Relaxed structures: ScZrGa4

The amount of Ta in ScZrGa4 was varied, by putting it in place of one Sc atom in cells of 48 and 24 atoms. In each cell the atoms and the lattice relaxed.

ScZrGa4 (Imm2), relaxed in HISS:
{"group": "Imm2", "cell": {"a": 4.007, "b": 6.609, "c": 7.894}, "sites": [["Ga", "4d", 0, 0.2041, 0.5923], ["Ga", "4d", 0, 0.3015, 0.2803], ["Sc", "2a", 0, 0, 0.0072], ["Zr", "2b", 0, 0.5, 0.8713]]}

ScZrGa4 (Imm2), relaxed in HSE06:
{"group": "Imm2", "cell": {"a": 4.023, "b": 6.626, "c": 7.946}, "sites": [["Ga", "4d", 0, 0.2041, 0.592], ["Ga", "4d", 0, 0.3009, 0.2808], ["Sc", "2a", 0, 0, 0.0071], ["Zr", "2b", 0, 0.5, 0.8709]]}

Ta substituting for Sc in ScZrGa4 (Imm2), 12.5% Ta, relaxed in r2SCAN:
{"group": "Fmm2", "cell": {"a": 13.207, "b": 15.974, "c": 15.825}, "sites": [["Ga", "8d", 0.1019, 0, 0.2069], ["Ga", "8d", 0.102, 0, 0.7034], ["Ga", "8d", 0.1505, 0, 0.3615], ["Ga", "8d", 0.1519, 0, 0.858], ["Ga", "16e", 0.0983, 0.1223, 0.1088], ["Ga", "16e", 0.099, 0.1251, 0.6094], ["Ga", "16e", 0.1015, 0.2493, 0.2034], ["Ga", "16e", 0.1468, 0.124, 0.9546], ["Ga", "16e", 0.148, 0.1254, 0.4543], ["Ga", "16e", 0.1507, 0.2493, 0.8596], ["Sc", "4a", 0, 0, 0.4974], ["Sc", "8c", 0, 0.2499, 0.9969], ["Sc", "16e", 0.2498, 0.1251, 0.2459], ["Ta", "4a", 0, 0, 0.9891], ["Zr", "8b", 0.25, 0.25, 0.0641], ["Zr", "8c", 0, 0.1238, 0.8164], ["Zr", "8c", 0, 0.1253, 0.315], ["Zr", "8d", 0.2485, 0, 0.0647]]}

Ta substituting for Sc in ScZrGa4 (Imm2), 12.5% Ta, relaxed in PBEsol:
{"group": "Fmm2", "cell": {"a": 13.09, "b": 15.887, "c": 15.734}, "sites": [["Ga", "8d", 0.1021, 0, 0.2066], ["Ga", "8d", 0.1023, 0, 0.7034], ["Ga", "8d", 0.1499, 0, 0.3614], ["Ga", "8d", 0.1515, 0, 0.8581], ["Ga", "16e", 0.0988, 0.1225, 0.1087], ["Ga", "16e", 0.0994, 0.1252, 0.6095], ["Ga", "16e", 0.1018, 0.2493, 0.2035], ["Ga", "16e", 0.147, 0.124, 0.9545], ["Ga", "16e", 0.1476, 0.1255, 0.4543], ["Ga", "16e", 0.1503, 0.2493, 0.8596], ["Sc", "4a", 0, 0, 0.4978], ["Sc", "8c", 0, 0.2496, 0.9973], ["Sc", "16e", 0.2498, 0.1251, 0.2465], ["Ta", "4a", 0, 0, 0.9899], ["Zr", "8b", 0.25, 0.25, 0.0638], ["Zr", "8c", 0, 0.1239, 0.8159], ["Zr", "8c", 0, 0.1253, 0.3146], ["Zr", "8d", 0.2487, 0, 0.0643]]}

Ta substituting for Sc in ScZrGa4 (Imm2), 12.5% Ta, relaxed in HISS:
{"group": "Fmm2", "cell": {"a": 13.176, "b": 15.95, "c": 15.782}, "sites": [["Ga", "8d", 0.1018, 0, 0.207], ["Ga", "8d", 0.102, 0, 0.7033], ["Ga", "8d", 0.1506, 0, 0.3617], ["Ga", "8d", 0.1515, 0, 0.8578], ["Ga", "16e", 0.0986, 0.1221, 0.1089], ["Ga", "16e", 0.0991, 0.1251, 0.6094], ["Ga", "16e", 0.1014, 0.2492, 0.2032], ["Ga", "16e", 0.1468, 0.1239, 0.9545], ["Ga", "16e", 0.1483, 0.1254, 0.4542], ["Ga", "16e", 0.1507, 0.2492, 0.8597], ["Sc", "4a", 0, 0, 0.4974], ["Sc", "8c", 0, 0.2499, 0.497], ["Sc", "16e", 0.2499, 0.1252, 0.2459], ["Ta", "4a", 0, 0, 0.9894], ["Zr", "8b", 0.25, 0.25, 0.0642], ["Zr", "8c", 0, 0.124, 0.8164], ["Zr", "8c", 0, 0.1253, 0.3152], ["Zr", "8d", 0.2487, 0, 0.0651]]}

Ta substituting for Sc in ScZrGa4 (Imm2), 12.5% Ta, relaxed in HSE06:
{"group": "Fmm2", "cell": {"a": 13.216, "b": 16.011, "c": 15.884}, "sites": [["Ga", "8d", 0.1018, 0, 0.2071], ["Ga", "8d", 0.102, 0, 0.7035], ["Ga", "8d", 0.1502, 0, 0.3615], ["Ga", "8d", 0.1513, 0, 0.8577], ["Ga", "16e", 0.0988, 0.1222, 0.1087], ["Ga", "16e", 0.0994, 0.1251, 0.6092], ["Ga", "16e", 0.1015, 0.2493, 0.2034], ["Ga", "16e", 0.1468, 0.1239, 0.9547], ["Ga", "16e", 0.1482, 0.1254, 0.4543], ["Ga", "16e", 0.1503, 0.2492, 0.8594], ["Sc", "4a", 0, 0, 0.4973], ["Sc", "8c", 0, 0.25, 0.497], ["Sc", "16e", 0.2499, 0.1251, 0.2459], ["Ta", "4a", 0, 0, 0.9892], ["Zr", "8b", 0.25, 0.25, 0.0643], ["Zr", "8c", 0, 0.124, 0.8166], ["Zr", "8c", 0, 0.1252, 0.3153], ["Zr", "8d", 0.2487, 0, 0.0652]]}

Ta substituting for Sc in ScZrGa4 (Imm2), 25% Ta, relaxed in r2SCAN:
{"group": "Fmm2", "cell": {"a": 7.956, "b": 13.162, "c": 15.811}, "sites": [["Ga", "8c", 0, 0.1009, 0.7016], ["Ga", "8c", 0, 0.1019, 0.2078], ["Ga", "8c", 0, 0.1504, 0.3624], ["Ga", "8c", 0, 0.1518, 0.8572], ["Ga", "16e", 0.2435, 0.0986, 0.1087], ["Ga", "16e", 0.2469, 0.1469, 0.9549], ["Sc", "4a", 0, 0, 0.498], ["Sc", "8b", 0.25, 0.25, 0.2456], ["Ta", "4a", 0, 0, 0.9897], ["Zr", "8c", 0, 0.2492, 0.564], ["Zr", "8d", 0.2468, 0, 0.8167]]}

Ta substituting for Sc in ScZrGa4 (Imm2), 25% Ta, relaxed in PBEsol:
{"group": "Fmm2", "cell": {"a": 7.909, "b": 13.056, "c": 15.724}, "sites": [["Ga", "8c", 0, 0.1011, 0.7017], ["Ga", "8c", 0, 0.1022, 0.2075], ["Ga", "8c", 0, 0.1501, 0.3623], ["Ga", "8c", 0, 0.1513, 0.8571], ["Ga", "16e", 0.2439, 0.0989, 0.1087], ["Ga", "16e", 0.247, 0.147, 0.9548], ["Sc", "4a", 0, 0, 0.4982], ["Sc", "8b", 0.25, 0.25, 0.246], ["Ta", "4a", 0, 0, 0.9905], ["Zr", "8c", 0, 0.2493, 0.5639], ["Zr", "8d", 0.2472, 0, 0.8164]]}

Ta substituting for Sc in ScZrGa4 (Imm2), 25% Ta, relaxed in HISS:
{"group": "Fmm2", "cell": {"a": 7.944, "b": 13.124, "c": 15.767}, "sites": [["Ga", "8c", 0, 0.1007, 0.7012], ["Ga", "8c", 0, 0.1018, 0.2079], ["Ga", "8c", 0, 0.1505, 0.3627], ["Ga", "8c", 0, 0.1514, 0.8569], ["Ga", "16e", 0.243, 0.0989, 0.1088], ["Ga", "16e", 0.2467, 0.147, 0.9548], ["Sc", "4a", 0, 0, 0.4982], ["Sc", "8b", 0.25, 0.25, 0.2456], ["Ta", "4a", 0, 0, 0.9897], ["Zr", "8c", 0, 0.2489, 0.5642], ["Zr", "8d", 0.2468, 0, 0.8167]]}

Ta substituting for Sc in ScZrGa4 (Imm2), 25% Ta, relaxed in HSE06:
{"group": "Fmm2", "cell": {"a": 7.975, "b": 13.164, "c": 15.869}, "sites": [["Ga", "8c", 0, 0.1008, 0.7014], ["Ga", "8c", 0, 0.102, 0.2081], ["Ga", "8c", 0, 0.1502, 0.3625], ["Ga", "8c", 0, 0.1511, 0.8567], ["Ga", "16e", 0.243, 0.0991, 0.1086], ["Ga", "16e", 0.2465, 0.1469, 0.9549], ["Sc", "4a", 0, 0, 0.4981], ["Sc", "8b", 0.25, 0.25, 0.2456], ["Ta", "4a", 0, 0, 0.9896], ["Zr", "8c", 0, 0.2489, 0.5643], ["Zr", "8d", 0.2469, 0, 0.8168]]}
